Relaxed surfaces of Hf3Cu4Ge2 (P-62m)

Miller indices refer to the conventional cell with roughly a = 6.3 Å, c = 4.0 Å. A slab's termination, or an adsorbate's site, needn't be the most stable one. Unless it was free, the lattice is the bulk crystal's, which may come from another functional.

A (10-11) slab (24 Cu, 12 Ge and 18 Hf atoms), relaxed in RPBE:
54
Lattice="6.4517 0 0 0 13.7925 0 0 0 24.8251" pbc="T T F"
Cu 4.862 1.613 7.785
Hf 5.222 4.399 8.129
Hf 1.992 11.307 8.131
Ge 3.281 13.604 8.323
Ge 0.142 6.722 8.381
Cu 0.813 0.31 8.535
Cu 4.114 7.176 8.583
Cu 3.221 9.339 9.142
Hf 2.681 2.439 9.217
Cu 0.08 2.5 9.229
Hf 5.879 9.295 9.247
Ge 6.31 12.002 9.526
Ge 3.114 5.118 9.582
Cu 0.74 4.779 10.031
Cu 3.948 11.643 9.986
Hf 5.086 0.564 10.472
Hf 1.854 7.462 10.469
Cu 4.873 3.617 10.836
Cu 1.636 10.487 10.773
Hf 5.112 6.621 11.039
Hf 1.878 13.526 10.983
Cu 3.995 9.397 11.621
Cu 0.765 2.513 11.655
Ge 3.21 2.063 11.903
Ge 6.435 8.951 11.905
Hf 2.669 4.744 12.428
Cu 6.415 4.742 12.449
Cu 3.189 11.632 12.377
Hf 5.895 11.63 12.397
Ge 6.436 0.518 12.922
Ge 3.209 7.422 12.92
Cu 3.991 0.068 13.17
Cu 0.77 6.977 13.204
Hf 5.104 2.847 13.842
Hf 1.886 9.753 13.786
Cu 1.647 12.757 13.989
Cu 4.862 5.887 14.052
Hf 1.86 2.018 14.354
Hf 5.08 8.912 14.356
Cu 0.722 4.731 14.839
Cu 3.966 11.595 14.794
Ge 6.34 11.255 15.243
Ge 3.084 4.372 15.299
Cu 3.306 0.081 15.596
Hf 5.907 0.143 15.608
Hf 2.653 7.079 15.578
Cu 6.447 7.035 15.683
Cu 0.888 9.198 16.242
Cu 4.039 2.271 16.29
Ge 3.368 9.652 16.444
Ge 0.055 2.77 16.502
Hf 5.218 5.066 16.694
Hf 1.996 11.974 16.696
Cu 1.636 0.968 17.04

A (10-11) slab with CO added as an adsorbate (1 C, 24 Cu, 12 Ge, 18 Hf and 1 O atoms), relaxed in RPBE with the first 35 atoms held:
56
Lattice="6.4517 0 0 0 13.7925 0 0 0 24.8251" pbc="T T F"
Cu 4.862 1.613 6.535
Hf 5.222 4.399 6.879
Hf 1.992 11.307 6.881
Ge 0.142 6.722 7.131
Ge 3.281 13.604 7.073
Cu 0.813 0.31 7.285
Cu 4.114 7.176 7.333
Cu 3.221 9.339 7.892
Hf 2.681 2.439 7.967
Cu 0.08 2.5 7.979
Hf 5.879 9.295 7.997
Ge 3.114 5.118 8.332
Ge 6.31 12.002 8.276
Cu 3.948 11.643 8.736
Cu 0.74 4.779 8.781
Hf 5.086 0.564 9.222
Hf 1.854 7.462 9.219
Cu 1.636 10.487 9.523
Cu 4.873 3.617 9.586
Hf 1.878 13.526 9.733
Hf 5.112 6.621 9.789
Cu 0.765 2.513 10.405
Cu 3.995 9.397 10.371
Ge 3.21 2.063 10.653
Ge 6.435 8.951 10.655
Cu 3.189 11.632 11.127
Hf 5.895 11.63 11.147
Hf 2.669 4.744 11.178
Cu 6.415 4.742 11.199
Ge 6.436 0.518 11.672
Ge 3.209 7.422 11.67
Cu 3.991 0.068 11.92
Cu 0.77 6.977 11.954
Hf 1.886 9.753 12.536
Hf 5.104 2.847 12.592
Cu 1.647 12.759 12.732
Cu 4.853 5.876 12.806
Hf 1.852 2.01 13.102
Hf 5.08 8.924 13.102
Cu 3.961 11.62 13.53
Cu 0.702 4.732 13.61
Ge 3.081 4.338 13.974
Ge 6.332 11.271 13.995
Cu 3.304 0.097 14.355
Hf 5.902 0.166 14.36
Cu 6.45 7.029 14.406
Hf 2.707 7.053 14.444
Cu 4.028 2.291 15.05
Cu 0.885 9.208 14.971
Ge 0.02 2.811 15.207
Ge 3.378 9.705 15.191
Hf 1.999 11.992 15.441
Hf 5.075 5.152 15.562
Cu 1.626 1.028 15.769
C 3.518 6.632 16.368
O 4.189 6.133 17.304

A (10-11) slab with CO added as an adsorbate (1 C, 24 Cu, 12 Ge, 18 Hf and 1 O atoms), relaxed in RPBE with the first 35 atoms held:
56
Lattice="6.4517 0 0 0 13.7925 0 0 0 24.8251" pbc="T T F"
Cu 4.862 1.613 6.535
Hf 5.222 4.399 6.879
Hf 1.992 11.307 6.881
Ge 0.142 6.722 7.131
Ge 3.281 13.604 7.073
Cu 0.813 0.31 7.285
Cu 4.114 7.176 7.333
Cu 3.221 9.339 7.892
Hf 2.681 2.439 7.967
Cu 0.08 2.5 7.979
Hf 5.879 9.295 7.997
Ge 3.114 5.118 8.332
Ge 6.31 12.002 8.276
Cu 3.948 11.643 8.736
Cu 0.74 4.779 8.781
Hf 5.086 0.564 9.222
Hf 1.854 7.462 9.219
Cu 1.636 10.487 9.523
Cu 4.873 3.617 9.586
Hf 1.878 13.526 9.733
Hf 5.112 6.621 9.789
Cu 0.765 2.513 10.405
Cu 3.995 9.397 10.371
Ge 3.21 2.063 10.653
Ge 6.435 8.951 10.655
Cu 3.189 11.632 11.127
Hf 5.895 11.63 11.147
Hf 2.669 4.744 11.178
Cu 6.415 4.742 11.199
Ge 6.436 0.518 11.672
Ge 3.209 7.422 11.67
Cu 3.991 0.068 11.92
Cu 0.77 6.977 11.954
Hf 1.886 9.753 12.536
Hf 5.104 2.847 12.592
Cu 1.636 12.746 12.741
Cu 4.86 5.895 12.798
Hf 1.866 2.028 13.097
Hf 5.071 8.908 13.098
Cu 0.716 4.76 13.581
Cu 3.959 11.602 13.553
Ge 6.343 11.232 13.921
Ge 3.079 4.383 14.042
Hf 2.653 7.085 14.334
Cu 3.282 0.068 14.354
Cu 0.005 7.053 14.417
Hf 5.918 0.108 14.494
Cu 0.88 9.219 15.005
Cu 4.013 2.286 15.053
Ge 0.027 2.865 15.192
Ge 3.352 9.647 15.168
Hf 5.186 5.131 15.452
Hf 1.908 11.967 15.548
Cu 1.723 1.216 15.751
C 0.373 13.441 16.366
O 0.984 12.808 17.308
